Relaxed surfaces of NiGe2Rh4 (Pnma)

Miller indices refer to the conventional cell with roughly a = 5.4 Å, b = 3.8 Å, c = 18.1 Å. A slab's termination, or an adsorbate's site, needn't be the most stable one. Unless it was free, the lattice is the bulk crystal's, which may come from another functional.

A (001) slab with Ge2 beyond the crystal's formula (10 Ge, 4 Ni and 16 Rh atoms), relaxed in r2SCAN:
30
Lattice="3.9696 0 0 0 5.366 0 0 0 32.6127" pbc="T T F"
Ge 2.977 3.613 7.478
Rh 2.977 0.933 7.748
Rh 0.992 4.383 8.636
Ge 0.992 1.457 8.974
Rh 2.977 2.785 9.852
Rh 2.977 0.113 10.454
Ge 0.992 4.098 11.106
Ni 0.992 1.77 11.383
Ni 2.977 3.624 12.427
Ge 2.977 1.261 12.632
Rh 0.992 5.252 13.332
Rh 0.992 2.566 13.97
Ge 2.977 3.695 14.901
Rh 2.977 0.874 15.048
Rh 0.992 4.591 16.007
Rh 0.992 1.908 16.606
Rh 2.977 3.557 17.564
Ge 2.977 1.012 17.712
Rh 0.992 5.249 18.643
Rh 0.992 2.569 19.28
Ge 2.977 3.944 19.98
Ni 2.977 0.941 20.185
Ni 0.992 4.453 21.229
Ge 0.992 1.415 21.507
Rh 2.977 2.796 22.159
Rh 2.977 0.102 22.76
Ge 0.992 4.14 23.638
Rh 0.992 1.7 23.977
Rh 2.977 3.616 24.864
Ge 2.977 0.93 25.134

A (001) slab with Ge2 beyond the crystal's formula (18 Ge, 8 Ni and 32 Rh atoms), relaxed in r2SCAN:
58
Lattice="5.366 0 0 0 7.9392 0 0 0 33.4938" pbc="T T F"
Ge 3.707 2.976 7.553
Ge 1.254 0.904 8.591
Ni 3.709 0.93 8.633
Ni 3.708 5.025 8.628
Ge 1.256 5.05 8.592
Rh 0.01 2.978 9.29
Rh 5.272 6.946 9.342
Rh 2.619 2.978 9.89
Rh 2.572 6.946 9.923
Rh 0.886 1.006 11.017
Rh 0.889 4.949 11.02
Ge 3.546 4.962 11.046
Ge 3.536 0.993 11.052
Rh 4.61 2.976 11.979
Rh 4.617 6.948 11.993
Rh 1.927 2.975 12.626
Rh 1.925 6.949 12.605
Rh 3.598 0.989 13.603
Rh 3.598 4.966 13.598
Ge 1.026 0.991 13.722
Ge 1.036 4.963 13.725
Rh 5.265 2.98 14.659
Rh 5.274 6.945 14.668
Rh 2.594 2.978 15.296
Rh 2.597 6.946 15.289
Ge 3.946 0.992 16.03
Ge 3.948 4.962 16.024
Ni 0.928 0.993 16.213
Ni 0.927 4.961 16.218
Ni 4.439 2.978 17.276
Ni 4.438 6.946 17.281
Ge 1.418 2.977 17.47
Ge 1.42 6.947 17.464
Rh 2.769 0.993 18.204
Rh 2.772 4.961 18.198
Rh 0.092 0.995 18.826
Rh 0.101 4.96 18.835
Ge 4.33 2.976 19.769
Ge 4.34 6.948 19.772
Rh 1.768 2.973 19.896
Rh 1.768 6.95 19.89
Rh 3.441 0.99 20.889
Rh 3.439 4.964 20.867
Rh 0.749 0.991 21.501
Rh 0.756 4.963 21.515
Ge 1.82 2.977 22.448
Ge 1.83 6.947 22.442
Rh 4.477 2.991 22.474
Rh 4.48 6.933 22.477
Rh 2.794 0.993 23.57
Rh 2.747 4.961 23.603
Rh 0.094 0.994 24.151
Rh 5.356 4.961 24.204
Ni 1.658 2.914 24.865
Ge 4.11 2.889 24.902
Ni 1.657 7.01 24.86
Ge 4.112 7.036 24.903
Ge 1.659 4.963 25.941

A (001) slab (8 Ge, 4 Ni and 16 Rh atoms), relaxed in r2SCAN:
28
Lattice="3.9696 0 0 0 5.366 0 0 0 30.9766" pbc="T T F"
Ge 2.977 1.289 7.347
Ni 2.977 3.791 7.509
Rh 0.992 5.299 8.058
Rh 0.992 2.561 8.652
Rh 2.977 0.855 9.769
Ge 2.977 3.491 9.819
Rh 0.992 4.602 10.725
Rh 0.992 1.917 11.353
Rh 2.977 3.585 12.345
Ge 2.977 1.015 12.457
Rh 0.992 5.27 13.407
Rh 0.992 2.597 14.033
Ge 2.977 3.946 14.772
Ni 2.977 0.929 14.953
Ni 0.992 4.436 16.024
Ge 0.992 1.42 16.205
Rh 2.977 2.769 16.944
Rh 2.977 0.096 17.569
Ge 0.992 4.351 18.519
Rh 0.992 1.781 18.631
Rh 2.977 3.449 19.624
Rh 2.977 0.764 20.252
Ge 0.992 1.875 21.157
Rh 0.992 4.511 21.207
Rh 2.977 2.805 22.324
Rh 2.977 0.067 22.919
Ni 0.992 1.575 23.467
Ge 0.992 4.077 23.629

A (001) slab with Ge2Ni3 beyond the crystal's formula (12 Ge, 8 Ni and 20 Rh atoms), relaxed in r2SCAN:
40
Lattice="3.9696 0 0 0 5.366 0 0 0 38.3353" pbc="T T F"
Ni 2.977 3.608 7.392
Ge 2.977 1.183 7.505
Rh 0.992 5.193 8.228
Rh 0.992 2.487 8.724
Ge 2.977 3.915 9.614
Ni 2.977 0.879 9.88
Ni 0.992 4.467 10.824
Ge 0.992 1.478 11.04
Rh 2.977 2.795 11.793
Rh 2.977 0.107 12.433
Ge 0.992 4.337 13.325
Rh 0.992 1.799 13.496
Rh 2.977 3.455 14.459
Rh 2.977 0.771 15.054
Rh 0.992 4.483 16.004
Ge 0.992 1.668 16.151
Rh 2.977 2.791 17.092
Rh 2.977 0.105 17.722
Ge 0.992 4.111 18.423
Ni 0.992 1.763 18.647
Ni 2.977 3.603 19.688
Ge 2.977 1.255 19.912
Rh 0.992 5.261 20.613
Rh 0.992 2.575 21.243
Ge 2.977 3.698 22.184
Rh 2.977 0.883 22.331
Rh 0.992 4.595 23.281
Rh 0.992 1.911 23.876
Rh 2.977 3.567 24.839
Ge 2.977 1.029 25.01
Rh 0.992 5.259 25.903
Rh 0.992 2.571 26.542
Ge 2.977 3.888 27.295
Ni 2.977 0.899 27.511
Ni 0.992 4.486 28.456
Ge 0.992 1.451 28.721
Rh 2.977 2.879 29.612
Rh 2.977 0.173 30.108
Ge 0.992 4.183 30.83
Ni 0.992 1.758 30.943

A (001) slab with Ge2Ni6 beyond the crystal's formula (10 Ge, 10 Ni and 16 Rh atoms), relaxed in r2SCAN:
36
Lattice="3.9696 0 0 0 5.366 0 0 0 36.1725" pbc="T T F"
Ni 0.992 0.021 7.834
Ni 0.992 2.661 8.105
Ge 2.977 4.009 8.331
Ni 2.977 1.097 8.664
Ni 0.992 4.339 9.947
Ge 0.992 1.372 10.005
Rh 2.977 2.807 10.677
Rh 2.977 0.142 11.305
Ge 0.992 4.416 12.332
Rh 0.992 1.821 12.409
Rh 2.977 3.451 13.356
Rh 2.977 0.768 13.96
Rh 0.992 4.48 14.931
Ge 0.992 1.663 15.067
Rh 2.977 2.786 16.009
Rh 2.977 0.095 16.636
Ge 0.992 4.106 17.355
Ni 0.992 1.759 17.56
Ni 2.977 3.607 18.612
Ge 2.977 1.26 18.818
Rh 0.992 5.271 19.536
Rh 0.992 2.58 20.163
Ge 2.977 3.703 21.105
Rh 2.977 0.886 21.242
Rh 0.992 4.598 22.212
Rh 0.992 1.915 22.817
Ge 2.977 0.95 23.841
Rh 2.977 3.545 23.764
Rh 0.992 5.224 24.867
Rh 0.992 2.559 25.495
Ni 2.977 1.027 26.225
Ge 2.977 3.994 26.168
Ni 0.992 4.269 27.508
Ge 0.992 1.357 27.841
Ni 2.977 2.705 28.068
Ni 2.977 5.345 28.338
